Relaxed structures from a DFT study of a Si dangling bond (backed by two O and one Si) near the interface of SiO2 on Si0.75Ge0.25(110) strained to Si

They can include metastable forms and reference structures, such as a clean host or a free molecule. Learned potentials proposed many of the starting structures, and made any amorphous part.

A reaction's end (ClGe24H5O73Si128), relaxed in r2SCAN:
231
Lattice="10.8886 0 0 0 11.5491 0 -0.1192 0.8476 31.2664" pbc="T T T"
Si 1.488 4.083 0.55
Si 1.486 0.311 0.615
Si 7.926 2.147 0.639
Si 7.954 6.069 0.639
Si 1.45 7.888 0.635
Si 2.844 6.019 0.688
Si 2.717 9.869 0.693
Si 2.887 2.195 0.774
Si 6.678 4.122 0.84
Si 6.696 8.028 0.827
Si 8.062 9.93 0.807
Si 6.619 0.207 0.859
Si 0 0.294 2.502
Si 9.491 2.192 2.455
Si 0.008 4.113 2.458
Si 9.49 6.021 2.465
Ge 0.014 7.945 2.564
Si 9.534 9.915 2.618
Si 4.019 6.045 2.715
Si 3.981 9.899 2.684
Si 5.338 0.243 2.785
Si 4.038 2.177 2.786
Ge 5.393 4.118 2.808
Ge 5.389 7.991 2.785
Si 1.238 0.267 4.536
Si 8.158 2.19 4.462
Si 1.283 4.157 4.486
Si 8.198 6.042 4.492
Si 6.783 0.286 4.614
Ge 2.61 2.197 4.644
Si 2.666 6.045 4.606
Si 1.298 7.941 4.604
Ge 2.644 9.899 4.63
Ge 8.183 9.9 4.598
Si 6.854 4.127 4.652
Si 6.822 7.944 4.662
Si 10.854 0.247 6.503
Ge 9.47 2.171 6.472
Ge -0.018 4.152 6.489
Si 4.085 6.044 6.502
Si 9.5 6.09 6.46
Si -0.023 7.981 6.544
Si 5.461 0.259 6.557
Ge 4.08 2.21 6.584
Si 5.474 4.146 6.551
Si 5.437 7.973 6.564
Si 4.085 9.9 6.555
Si 9.516 9.891 6.571
Ge 8.133 6.068 8.42
Ge 1.353 0.274 8.462
Si 6.801 0.272 8.483
Si 2.71 2.227 8.524
Si 8.136 2.195 8.462
Si 1.343 4.113 8.47
Si 6.786 4.107 8.485
Ge 2.726 6.055 8.47
Si 1.347 8.001 8.468
Si 6.759 8.012 8.516
Si 2.746 9.881 8.495
Si 8.155 9.904 8.487
Si 9.503 2.197 10.386
Si 0.002 4.097 10.4
Si 4.096 6.095 10.421
Ge 9.557 6.073 10.394
Si 0.034 8.029 10.424
Si 9.529 9.91 10.397
Si -0.019 11.83 10.432
Ge 5.421 11.827 10.439
Si 4.027 2.213 10.454
Ge 5.434 4.134 10.451
Si 5.445 7.998 10.471
Si 4.052 9.874 10.461
Si 8.152 2.207 12.317
Si 1.346 4.12 12.334
Ge 2.706 6.079 12.346
Si 1.369 11.819 12.349
Si 2.703 2.203 12.385
Si 6.801 4.11 12.406
Ge 8.152 6.07 12.382
Si 1.338 8.033 12.393
Si 6.76 8.007 12.43
Si 2.735 9.916 12.415
Ge 8.178 9.913 12.364
Si 6.793 11.85 12.395
Ge 9.563 2.243 14.234
Si 4.083 2.191 14.294
Si 5.453 4.092 14.329
Si 0.037 4.181 14.274
Ge 4.12 6.085 14.335
Si 9.554 6.087 14.302
Si 0.004 7.999 14.336
Si 9.518 9.879 14.334
Ge 0.043 11.798 14.337
Si 5.45 11.847 14.327
Si 5.45 8.049 14.398
Si 4.059 9.94 14.392
Si 1.472 4.124 16.135
Si 2.791 2.195 16.24
Ge 8.119 6.081 16.206
Si 8.119 9.919 16.21
Si 6.843 11.868 16.227
Ge 8.27 2.228 16.261
Si 6.787 4.113 16.256
Si 2.743 6.061 16.269
Si 1.375 11.868 16.331
Ge 1.321 8.002 16.357
Si 6.719 8.04 16.394
Si 2.74 9.948 16.384
Si 0.216 4.195 18.059
Si 9.548 5.946 18.077
Si 9.404 10.003 18.139
Si 4.143 2.22 18.17
Si 9.705 2.329 18.2
Si 5.479 4.14 18.212
Si 4.065 6.018 18.199
Si 10.667 8.002 18.243
Si 5.537 11.883 18.161
Si 4.113 10.071 18.335
Si 0.004 11.803 18.271
Si 5.311 7.981 18.386
H 3.248 2.18 19.365
O 8.662 2.762 19.406
O 8.628 5.51 19.378
O 8.389 10.194 19.417
O 1.101 4.307 19.462
O 6.409 4.114 19.582
O 3.155 5.966 19.575
O 0.901 11.487 19.619
O 6.378 11.846 19.582
O 3.39 10.636 19.727
O 6.085 7.671 19.83
Si 7.982 4.134 19.95
Si 1.95 5.306 20.414
Si 0.577 7.986 20.42
Si 7.377 10.909 20.443
Si 1.981 10.69 20.529
O 1.679 9.112 20.74
O 1.027 6.525 20.957
O 6.628 9.743 21.284
Si 6.086 8.219 21.35
O 8.25 4.14 21.517
Cl 9.869 8.613 21.525
O 8.092 11.878 21.521
O 2.498 4.488 21.678
O 4.598 8.267 22.012
O 1.959 11.415 21.964
O 6.932 7.245 22.354
O 3.086 2.071 22.591
O 4.941 3.959 22.584
Si 3.348 3.66 22.746
Si 7.69 0.813 23.012
O 6.592 1.991 22.99
Si 8.702 4.585 22.984
O 9.126 6.148 23.092
Si 2.073 0.949 23.166
O 9.957 3.702 23.465
O 0.692 1.662 23.623
Si 6.067 3.379 23.61
Si 8.034 7.261 23.56
Si 4.38 8.351 23.616
O 9.014 1.26 23.794
O 8.325 8.847 23.817
O 6.989 11.162 23.799
O 7.352 4.329 23.86
O 3.097 9.244 23.981
Si 10.202 2.269 24.185
O 4.087 6.863 24.212
O 2.915 4.03 24.271
O 5.713 8.977 24.304
Si 7.135 9.732 24.492
O 2.657 11.753 24.485
H 0.285 9.238 24.808
O 0.719 10.091 24.881
O 5.314 3.229 25.048
Si 2.324 10.246 24.994
O 7.737 6.79 25.105
Si 3.877 3.781 25.562
Si 3.586 6.687 25.749
O 10.13 2.51 25.794
O 1.98 6.94 25.857
O 7.48 9.978 26.049
O 10.254 7.124 26.097
O 9.057 4.849 26.348
O 3.991 5.221 26.303
Si 8.779 6.44 26.299
O 3.24 2.674 26.531
O 2.824 9.992 26.52
H 6.512 0.744 26.574
O 4.345 7.833 26.589
Si 0.764 7.017 26.918
Si 9.456 3.407 26.963
Si 6.665 10.931 27.086
Si 4.012 9.239 27.321
O 5.232 10.266 27.327
O 8.117 2.767 27.627
O 8.148 7.022 27.663
O 1.361 1.298 27.794
O 0.838 5.746 27.889
O 0.943 8.296 27.876
Si 2.632 2.275 27.958
O 10.462 3.558 28.226
O 7.434 10.943 28.508
O 9.847 12.041 28.55
O 2.158 3.626 28.725
O 9.633 9.442 28.72
Si 0.77 4.452 28.83
O 3.721 1.48 28.859
O 7.374 4.931 28.928
O 3.773 8.8 28.868
Si 7.444 3.332 28.991
Si 7.416 6.53 29.007
Si 0.522 12.119 28.961
O 5.919 2.824 29.076
O 5.906 7.123 29.084
Si 0.309 9.177 29.054
O 1.08 10.604 29.121
Si 8.907 10.839 29.11
Si 4.788 2.059 29.925
Si 4.741 7.948 29.858
O 8.298 2.891 30.31
O 8.307 6.963 30.302
O 0.653 1.326 30.391
O 0.53 4.859 30.378
O 0.449 8.505 30.517
O 3.793 6.925 30.685
O 8.873 10.926 30.72
O 5.5 0.901 30.798
H 3.544 10.738 30.822
O 3.99 3.057 30.919
O 5.49 8.984 30.85
H 5.591 5.014 30.985

A reaction's end (ClGe24H6O73Si128, net moment 1 μB), relaxed in HSE06:
232
Lattice="10.8886 0 0 0 11.5491 0 -0.1192 0.8476 31.2664" pbc="T T T"
Si 1.519 0.301 0.646
Si 1.499 4.059 0.567
Si 7.968 6.061 0.634
Si 1.47 7.874 0.623
Si 7.944 2.145 0.652
Si 2.851 6 0.697
Si 2.737 9.854 0.71
Si 2.915 2.187 0.797
Si 6.693 4.116 0.846
Si 6.711 8.016 0.834
Si 8.063 9.93 0.808
Si 6.625 0.21 0.866
Si 0.008 0.283 2.51
Si 9.501 2.18 2.468
Si 0.014 4.1 2.466
Si 9.498 6.005 2.461
Ge 0.019 7.932 2.547
Si 9.541 9.906 2.614
Si 4.027 6.032 2.721
Si 3.994 9.886 2.697
Si 5.348 0.231 2.793
Si 4.06 2.168 2.802
Ge 5.41 4.112 2.817
Ge 5.4 7.978 2.792
Si 1.241 0.252 4.54
Si 8.163 2.176 4.465
Si 1.289 4.147 4.488
Si 8.209 6.029 4.489
Si 6.792 0.271 4.616
Ge 2.613 2.184 4.647
Si 2.671 6.033 4.607
Si 1.302 7.927 4.593
Ge 2.648 9.885 4.634
Ge 8.192 9.886 4.598
Si 6.868 4.116 4.66
Si 6.832 7.928 4.668
Si 10.857 0.229 6.504
Ge 9.474 2.155 6.472
Ge -0.015 4.138 6.489
Si 5.479 4.132 6.549
Si 4.09 6.029 6.499
Si 9.505 6.077 6.455
Si -0.019 7.967 6.533
Si 5.466 0.242 6.552
Ge 4.086 2.194 6.585
Si 5.442 7.957 6.564
Si 4.092 9.883 6.554
Si 9.521 9.874 6.573
Ge 8.132 6.052 8.41
Ge 1.355 0.255 8.461
Si 6.803 0.253 8.474
Si 2.709 2.21 8.522
Si 8.134 2.178 8.456
Si 1.345 4.096 8.469
Si 6.784 4.089 8.482
Ge 2.726 6.04 8.465
Si 1.347 7.986 8.454
Si 6.758 7.997 8.514
Si 2.748 9.861 8.486
Si 8.156 9.886 8.487
Si 4.021 2.192 10.45
Si 9.501 2.178 10.376
Si 0 4.076 10.395
Ge 5.426 4.114 10.445
Si 4.092 6.079 10.416
Ge 9.557 6.054 10.382
Si 0.031 8.013 10.406
Si 4.048 9.851 10.449
Si 9.525 9.89 10.4
Si -0.024 11.81 10.426
Ge 5.415 11.805 10.422
Si 5.443 7.98 10.467
Si 8.144 2.187 12.298
Si 1.34 4.098 12.328
Ge 2.696 6.061 12.338
Si 1.361 11.796 12.341
Si 2.692 2.18 12.376
Si 6.793 4.086 12.396
Ge 8.144 6.046 12.366
Si 1.325 8.016 12.373
Si 6.755 7.986 12.424
Si 2.725 9.893 12.393
Ge 8.174 9.892 12.373
Si 6.788 11.829 12.373
Ge 9.55 2.22 14.215
Si 4.073 2.167 14.279
Si 5.443 4.067 14.317
Si 0.03 4.157 14.266
Ge 4.116 6.063 14.324
Si 9.547 6.062 14.28
Si -0.011 7.974 14.311
Ge 0.03 11.774 14.328
Si 5.435 11.821 14.289
Si 5.444 8.031 14.387
Si 4.047 9.914 14.361
Si 9.504 9.853 14.357
Si 1.47 4.1 16.125
Si 2.786 2.168 16.226
Ge 8.247 2.198 16.236
Si 6.776 4.089 16.242
Ge 8.109 6.06 16.18
Si 8.106 9.9 16.248
Si 6.814 11.834 16.186
Si 2.734 6.038 16.253
Ge 1.291 7.967 16.334
Si 2.704 9.911 16.327
Si 1.367 11.845 16.315
Si 6.71 8.015 16.386
Si 0.209 4.19 18.047
Si 9.539 5.938 18.052
Si 5.487 11.807 18.099
Si 4.141 2.177 18.153
Si 9.703 2.315 18.158
Si 5.47 4.101 18.202
Si 4.052 5.978 18.187
Si 9.411 9.983 18.181
Si 10.659 7.984 18.255
Si 4.047 10.003 18.276
Si 0 11.795 18.257
Si 5.281 7.951 18.357
H 3.24 2.139 19.341
O 8.6 5.488 19.332
O 8.65 2.74 19.352
O 1.074 4.317 19.459
O 6.396 11.706 19.461
O 6.403 4.08 19.569
O 3.142 5.94 19.556
O 8.519 10.155 19.559
O 0.89 11.532 19.617
O 3.284 10.466 19.669
O 6.021 7.709 19.828
Si 7.981 4.106 19.908
Si 1.931 5.313 20.407
Si 7.382 10.892 20.434
Si 0.415 7.961 20.503
Si 1.921 10.671 20.525
O 1.466 9.15 20.839
O 1.035 6.529 20.975
Si 6.04 8.243 21.348
O 6.643 9.742 21.301
O 8.308 4.104 21.466
O 7.958 11.997 21.456
O 2.482 4.497 21.671
O 2.104 11.484 21.902
O 4.562 8.339 22.025
O 6.856 7.241 22.347
Cl 10.218 10.416 22.485
O 3.113 2.13 22.63
O 4.935 4.04 22.586
Si 3.35 3.72 22.753
Si 8.73 4.624 22.913
Si 7.647 0.887 22.974
O 6.504 2.016 23.005
O 9.101 6.207 22.967
Si 2.082 0.996 23.12
O 10.008 3.81 23.454
Si 7.989 7.252 23.522
O 0.675 1.694 23.551
Si 6.065 3.441 23.592
Si 4.367 8.412 23.629
H 10.765 10.085 23.626
O 8.957 1.433 23.715
O 7.378 4.362 23.782
O 8.281 8.822 23.771
O 7.043 11.199 23.782
O 3.096 9.309 24.031
Si 10.207 2.347 24.127
O 4.071 6.923 24.216
O 2.929 4.096 24.28
O 5.701 9.044 24.305
Si 7.147 9.76 24.452
O 2.604 11.796 24.466
O 5.345 3.317 25.046
O 7.752 6.76 25.067
O 0.772 10.041 25.089
Si 2.384 10.317 25.066
Si 3.899 3.833 25.559
O 10.141 2.534 25.749
Si 3.577 6.714 25.748
H 0.398 9.591 25.849
O 1.971 6.914 25.872
O 7.52 10 26.006
O 10.245 7.087 26.119
O 9.024 4.835 26.34
O 4.013 5.264 26.309
Si 8.762 6.424 26.286
H 6.469 0.726 26.529
O 3.273 2.71 26.517
O 4.322 7.864 26.588
O 2.931 10.104 26.573
Si 9.477 3.409 26.941
Si 0.759 7.023 26.925
Si 6.712 10.935 27.062
Si 4.064 9.253 27.361
O 5.337 10.2 27.405
O 8.115 7.015 27.64
O 8.17 2.754 27.651
O 1.409 1.328 27.81
O 0.921 8.389 27.774
Si 2.672 2.319 27.949
O 0.851 5.842 27.996
O 10.514 3.602 28.169
O 7.513 11.017 28.457
O 9.912 12.07 28.577
O 2.192 3.677 28.694
O 9.671 9.482 28.732
O 3.764 1.527 28.843
Si 0.796 4.479 28.837
O 7.415 4.925 28.933
O 3.785 8.785 28.889
Si 7.491 3.329 29.008
Si 7.419 6.521 29.002
Si 0.348 9.205 29.038
Si 0.584 12.142 28.981
O 5.966 2.831 29.104
O 5.903 7.091 29.091
O 1.13 10.621 29.117
Si 8.95 10.881 29.117
Si 4.816 2.079 29.934
Si 4.752 7.923 29.874
O 8.336 2.898 30.332
O 8.307 6.968 30.294
O 0.716 1.328 30.412
O 0.545 4.809 30.399
O 0.522 8.491 30.47
O 3.8 6.908 30.697
O 8.866 10.945 30.72
O 5.506 0.911 30.807
H 3.565 10.73 30.841
O 4.001 3.061 30.926
O 5.508 8.955 30.857
H 5.606 5.003 30.992

A reaction's end (ClGe24H6O73Si128, net moment 1 μB), relaxed in HSE06:
232
Lattice="10.8886 0 0 0 11.5491 0 -0.1192 0.8476 31.2664" pbc="T T T"
Si 1.497 0.307 0.636
Si 1.496 4.08 0.552
Si 7.958 6.067 0.649
Si 1.459 7.888 0.647
Si 7.932 2.151 0.651
Si 2.85 6.019 0.687
Si 2.726 9.867 0.714
Si 2.894 2.194 0.783
Si 6.701 8.024 0.843
Si 8.058 9.93 0.81
Si 6.621 0.212 0.864
Si 6.683 4.122 0.852
Si 0.002 0.293 2.51
Si 9.496 2.192 2.463
Si 0.012 4.112 2.458
Si 9.494 6.016 2.469
Ge 0.014 7.942 2.568
Si 9.537 9.916 2.614
Si 4.022 6.04 2.715
Si 3.987 9.897 2.698
Si 5.342 0.241 2.791
Si 4.046 2.174 2.791
Ge 5.399 4.117 2.819
Ge 5.39 7.987 2.797
Si 1.238 0.263 4.538
Si 8.162 2.187 4.462
Si 1.286 4.156 4.482
Si 8.205 6.038 4.491
Si 6.788 0.284 4.614
Ge 2.61 2.193 4.643
Si 2.669 6.041 4.603
Si 1.302 7.937 4.604
Ge 2.646 9.896 4.637
Ge 8.187 9.898 4.595
Si 6.864 4.124 4.658
Si 6.829 7.938 4.668
Si 10.856 0.239 6.501
Ge 9.474 2.165 6.47
Ge -0.015 4.148 6.484
Si 5.479 4.142 6.548
Si 4.091 6.039 6.493
Si 9.505 6.087 6.454
Si -0.02 7.977 6.538
Si 5.467 0.254 6.553
Ge 4.086 2.205 6.579
Si 5.441 7.968 6.563
Si 4.094 9.895 6.554
Si 9.52 9.885 6.567
Ge 8.135 6.063 8.409
Ge 1.359 0.266 8.455
Si 6.806 0.265 8.476
Si 2.713 2.221 8.516
Si 8.138 2.188 8.456
Si 1.347 4.106 8.463
Si 6.789 4.1 8.477
Ge 2.729 6.05 8.459
Si 1.352 7.997 8.454
Si 6.761 8.007 8.511
Si 2.753 9.873 8.487
Si 8.157 9.898 8.478
Si 4.028 2.204 10.442
Si 9.507 2.189 10.375
Si 0.006 4.086 10.389
Ge 5.434 4.125 10.439
Si 4.099 6.089 10.408
Ge 9.564 6.066 10.378
Si 0.038 8.025 10.403
Si 4.055 9.864 10.449
Si 9.532 9.903 10.383
Si -0.017 11.822 10.42
Ge 5.422 11.818 10.428
Si 5.447 7.99 10.464
Si 8.156 2.197 12.301
Si 1.347 4.107 12.321
Ge 2.704 6.071 12.329
Ge 8.18 9.905 12.348
Si 1.372 11.808 12.332
Si 2.702 2.192 12.368
Si 6.806 4.098 12.387
Ge 8.154 6.06 12.361
Si 1.339 8.028 12.366
Si 6.763 7.998 12.418
Si 2.738 9.907 12.396
Si 6.797 11.843 12.382
Ge 9.56 2.227 14.223
Si 4.087 2.179 14.268
Si 5.455 4.079 14.302
Si 0.036 4.168 14.258
Ge 4.129 6.075 14.311
Si 9.559 6.076 14.276
Si 0.002 7.988 14.298
Si 9.517 9.868 14.32
Ge 0.046 11.785 14.32
Si 5.453 11.837 14.309
Si 5.457 8.042 14.384
Si 4.066 9.931 14.364
Si 1.481 4.113 16.109
Si 2.798 2.185 16.21
Ge 8.257 2.207 16.248
Si 6.791 4.099 16.221
Si 2.751 6.047 16.241
Ge 8.12 6.07 16.176
Si 8.117 9.911 16.195
Si 6.82 11.845 16.225
Ge 1.329 7.989 16.301
Si 2.74 9.933 16.341
Si 1.388 11.859 16.305
Si 6.724 8.029 16.382
Si 0.226 4.195 18.032
Si 9.559 5.942 18.04
Si 4.141 2.205 18.141
Si 9.416 10.019 18.113
Si 9.71 2.333 18.172
Si 5.492 4.113 18.174
Si 4.08 5.987 18.167
Si 10.683 8.005 18.176
Si 0.014 11.818 18.238
Si 5.491 11.841 18.156
Si 4.07 10.017 18.314
Si 5.31 7.956 18.368
H 3.236 2.187 19.328
O 8.639 5.494 19.332
O 8.695 2.758 19.399
O 1.103 4.31 19.437
O 8.412 10.268 19.386
O 6.43 4.09 19.533
O 3.185 5.92 19.546
O 0.89 11.54 19.603
O 6.326 11.804 19.575
O 3.279 10.467 19.701
O 6.057 7.662 19.826
Si 7.996 4.128 19.92
Si 1.966 5.296 20.386
Si 0.523 7.95 20.364
Si 7.37 10.912 20.423
Si 1.904 10.686 20.531
O 1.074 6.537 20.915
O 1.422 9.18 20.864
Cl 9.589 8.264 21.206
Si 6.088 8.209 21.345
O 6.668 9.716 21.256
O 8.239 4.16 21.489
O 8.049 11.907 21.498
O 2.491 4.489 21.663
O 1.989 11.457 21.936
O 4.609 8.287 22.017
O 6.916 7.231 22.362
O 3.067 2.093 22.608
O 4.927 3.962 22.58
H 10.301 10.653 22.589
Si 3.335 3.677 22.745
Si 7.665 0.815 23
O 6.556 1.978 23.001
Si 8.686 4.574 22.965
O 9.114 6.126 23.11
Si 2.06 0.961 23.16
O 9.938 3.687 23.436
O 0.666 1.65 23.613
Si 6.047 3.376 23.605
Si 8.031 7.25 23.559
Si 4.401 8.362 23.622
O 8.984 1.268 23.785
O 7.338 4.316 23.837
O 8.349 8.834 23.782
O 6.99 11.142 23.771
O 3.139 9.276 23.992
Si 10.18 2.266 24.172
O 4.078 6.881 24.212
O 2.908 4.059 24.266
O 5.749 8.956 24.303
Si 7.167 9.72 24.468
O 2.64 11.766 24.477
H 0.334 9.205 24.866
O 0.75 10.066 24.91
O 5.299 3.24 25.043
Si 2.349 10.26 25.003
O 7.747 6.805 25.112
Si 3.866 3.797 25.555
Si 3.582 6.697 25.746
O 10.109 2.519 25.779
O 1.978 6.944 25.864
O 7.527 9.982 26.016
O 10.26 7.122 26.122
O 9.05 4.856 26.35
O 3.99 5.233 26.295
Si 8.781 6.446 26.307
H 6.545 0.738 26.543
O 3.225 2.692 26.522
O 2.864 10.02 26.524
O 4.342 7.836 26.589
Si 0.772 7.023 26.934
Si 9.458 3.417 26.958
Si 6.707 10.927 27.054
Si 4.045 9.249 27.316
O 5.281 10.251 27.297
O 8.132 2.779 27.646
O 8.147 7.021 27.672
O 1.381 1.3 27.817
O 0.857 5.764 27.913
O 0.958 8.306 27.882
Si 2.644 2.287 27.958
O 10.482 3.574 28.204
O 7.471 10.943 28.475
O 9.873 12.039 28.572
O 2.169 3.634 28.723
O 9.657 9.446 28.735
O 3.75 1.505 28.844
Si 0.783 4.457 28.831
O 7.388 4.938 28.947
O 3.814 8.823 28.865
Si 7.462 3.342 29.01
Si 7.423 6.534 29.019
Si 0.545 12.117 28.981
O 5.94 2.837 29.101
O 5.915 7.12 29.097
Si 0.331 9.182 29.065
O 1.102 10.604 29.137
Si 8.924 10.838 29.112
Si 4.799 2.072 29.931
Si 4.754 7.954 29.863
O 8.313 2.905 30.33
O 8.309 6.967 30.315
O 0.673 1.315 30.411
O 0.542 4.846 30.382
O 0.471 8.51 30.525
O 3.788 6.942 30.679
O 8.851 10.921 30.717
O 5.502 0.913 30.806
H 3.556 10.738 30.846
O 3.988 3.055 30.923
O 5.501 8.975 30.865
H 5.592 5.012 31

A reaction's end (ClGe24H5O73Si128), relaxed in HSE06:
231
Lattice="10.8886 0 0 0 11.5491 0 -0.1192 0.8476 31.2664" pbc="T T T"
Si 1.489 0.308 0.642
Si 1.49 4.081 0.56
Si 7.925 2.154 0.661
Si 2.843 6.021 0.695
Si 7.951 6.07 0.651
Si 1.451 7.889 0.654
Si 2.719 9.868 0.722
Si 2.888 2.195 0.792
Si 6.692 8.026 0.843
Si 8.051 9.932 0.818
Si 6.615 0.215 0.875
Si 6.676 4.125 0.859
Si -0.005 0.296 2.517
Si 9.49 2.195 2.472
Si 0.006 4.116 2.465
Si 9.486 6.02 2.474
Ge 0.009 7.945 2.577
Si 9.531 9.919 2.622
Si 4.016 6.045 2.724
Si 3.981 9.9 2.706
Si 5.336 0.244 2.801
Si 4.04 2.178 2.8
Ge 5.393 4.121 2.828
Ge 5.385 7.99 2.802
Si 1.233 0.267 4.546
Si 8.156 2.192 4.471
Si 1.281 4.162 4.49
Si 8.2 6.043 4.499
Si 6.783 0.288 4.623
Si 2.664 6.046 4.612
Si 1.297 7.942 4.614
Ge 2.641 9.901 4.646
Ge 8.183 9.903 4.605
Ge 2.605 2.199 4.652
Si 6.858 4.13 4.667
Si 6.824 7.943 4.674
Si 10.852 0.246 6.51
Ge 9.47 2.171 6.478
Ge -0.019 4.155 6.493
Si 4.086 6.045 6.503
Si 9.5 6.094 6.463
Si 5.462 0.26 6.563
Ge 4.081 2.212 6.588
Si 5.475 4.149 6.558
Si -0.024 7.983 6.55
Si 5.437 7.974 6.571
Si 4.089 9.901 6.564
Si 9.516 9.891 6.576
Ge 8.132 6.071 8.42
Ge 1.355 0.274 8.465
Si 6.803 0.273 8.485
Si 2.71 2.23 8.527
Si 8.134 2.196 8.464
Si 1.343 4.114 8.473
Si 6.786 4.108 8.487
Ge 2.726 6.058 8.47
Si 1.348 8.005 8.469
Si 6.758 8.015 8.519
Si 2.749 9.88 8.499
Si 8.155 9.905 8.488
Si -0.02 0.282 10.43
Si 9.504 2.198 10.384
Si 0.003 4.096 10.399
Si 4.097 6.099 10.418
Ge 9.561 6.076 10.39
Si 0.035 8.034 10.421
Si 9.529 9.912 10.395
Ge 5.419 11.827 10.437
Si 4.026 2.214 10.453
Ge 5.432 4.135 10.45
Si 5.446 8 10.472
Si 4.053 9.873 10.461
Si 8.153 2.209 12.31
Si 1.347 4.12 12.329
Ge 2.704 6.082 12.341
Si 1.371 11.818 12.341
Si 2.7 2.203 12.379
Si 6.803 4.11 12.4
Ge 8.154 6.072 12.377
Si 1.337 8.039 12.388
Si 6.76 8.009 12.428
Si 2.736 9.917 12.41
Ge 8.178 9.915 12.362
Si 6.795 11.852 12.39
Ge 9.567 2.244 14.223
Si 4.084 2.19 14.28
Si 5.451 4.091 14.316
Si 0.041 4.184 14.267
Ge 4.123 6.087 14.326
Si 9.559 6.089 14.293
Si 0.006 8.001 14.328
Si 9.518 9.877 14.333
Ge 0.045 11.796 14.328
Si 5.45 11.848 14.317
Si 5.451 8.054 14.393
Si 4.06 9.942 14.382
Si 1.48 4.124 16.122
Si 2.797 2.195 16.225
Ge 8.27 2.228 16.247
Si 6.79 4.113 16.233
Ge 8.116 6.085 16.191
Si 8.117 9.92 16.207
Si 6.842 11.867 16.213
Si 2.745 6.061 16.26
Ge 1.322 8.002 16.348
Si 1.383 11.87 16.316
Si 6.716 8.043 16.39
Si 2.74 9.949 16.368
Si 0.222 4.199 18.043
Si 4.153 2.217 18.148
Si 9.55 5.945 18.059
Si 9.409 10.011 18.131
Si 5.537 11.876 18.145
Si 9.711 2.333 18.179
Si 5.488 4.135 18.186
Si 4.072 6.008 18.186
Si 10.661 8.004 18.228
Si 0.01 11.81 18.248
Si 4.105 10.072 18.32
Si 5.303 7.981 18.379
H 3.257 2.188 19.339
O 8.681 2.762 19.392
O 1.099 4.312 19.447
O 8.637 5.502 19.358
O 8.419 10.212 19.423
O 6.424 4.104 19.546
O 3.171 5.936 19.561
O 0.899 11.508 19.599
O 6.384 11.829 19.558
O 3.374 10.64 19.702
O 6.069 7.678 19.824
Si 7.991 4.129 19.928
Si 1.955 5.301 20.399
Si 0.575 7.987 20.402
Si 7.383 10.91 20.432
Si 1.969 10.702 20.508
O 1.661 9.128 20.71
O 1.048 6.534 20.928
Si 6.09 8.22 21.345
O 6.639 9.738 21.263
O 8.244 4.138 21.495
Cl 9.876 8.585 21.522
O 8.073 11.887 21.516
O 2.484 4.49 21.672
O 1.939 11.418 21.946
O 4.611 8.271 22.018
O 6.939 7.249 22.345
O 3.042 2.071 22.577
O 4.917 3.933 22.575
Si 3.324 3.652 22.739
Si 7.672 0.802 23.012
O 6.575 1.977 23.004
Si 8.68 4.574 22.966
O 9.114 6.13 23.082
Si 2.041 0.944 23.154
O 9.921 3.68 23.457
O 0.659 1.645 23.62
Si 6.045 3.37 23.603
Si 8.037 7.252 23.555
Si 4.391 8.351 23.62
O 8.991 1.241 23.805
O 7.323 4.33 23.83
O 8.334 8.836 23.81
O 6.974 11.139 23.78
O 3.125 9.263 23.982
Si 10.174 2.256 24.186
O 4.068 6.871 24.213
O 2.902 4.022 24.265
O 5.732 8.95 24.311
Si 7.146 9.719 24.484
O 2.639 11.757 24.469
H 0.32 9.21 24.805
O 0.738 10.067 24.885
O 5.3 3.231 25.042
Si 2.337 10.251 24.992
O 7.751 6.786 25.102
Si 3.864 3.78 25.555
Si 3.572 6.688 25.748
O 10.106 2.509 25.793
O 1.97 6.938 25.87
O 7.502 9.984 26.031
O 10.252 7.114 26.125
O 3.979 5.22 26.289
Si 8.775 6.436 26.308
O 9.044 4.846 26.357
O 3.23 2.679 26.53
O 2.848 10.005 26.514
H 6.523 0.742 26.565
O 4.333 7.827 26.592
Si 0.764 7.019 26.939
Si 9.453 3.409 26.97
Si 6.685 10.928 27.071
Si 4.028 9.241 27.316
O 5.258 10.252 27.308
O 8.126 2.774 27.657
O 8.133 7.015 27.668
O 1.374 1.297 27.823
O 0.849 5.76 27.918
O 0.945 8.302 27.888
Si 2.64 2.281 27.965
O 10.475 3.57 28.215
O 7.456 10.94 28.489
O 9.863 12.036 28.577
O 2.164 3.632 28.724
O 9.645 9.444 28.743
Si 0.779 4.454 28.837
O 3.741 1.5 28.857
O 3.798 8.814 28.866
Si 7.454 3.34 29.018
O 7.377 4.935 28.951
Si 7.413 6.532 29.02
Si 0.535 12.114 28.986
O 5.932 2.834 29.109
O 5.904 7.119 29.1
Si 0.32 9.18 29.071
O 1.092 10.602 29.141
Si 8.913 10.838 29.12
Si 4.791 2.071 29.941
Si 4.744 7.953 29.866
O 8.305 2.907 30.339
O 8.299 6.967 30.316
O 0.665 1.313 30.417
O 0.54 4.845 30.388
O 0.462 8.511 30.532
O 3.782 6.942 30.688
O 8.844 10.924 30.725
O 5.495 0.914 30.818
O 3.98 3.057 30.931
O 5.493 8.977 30.865
H 3.549 10.739 30.853
H 5.585 5.013 31.008
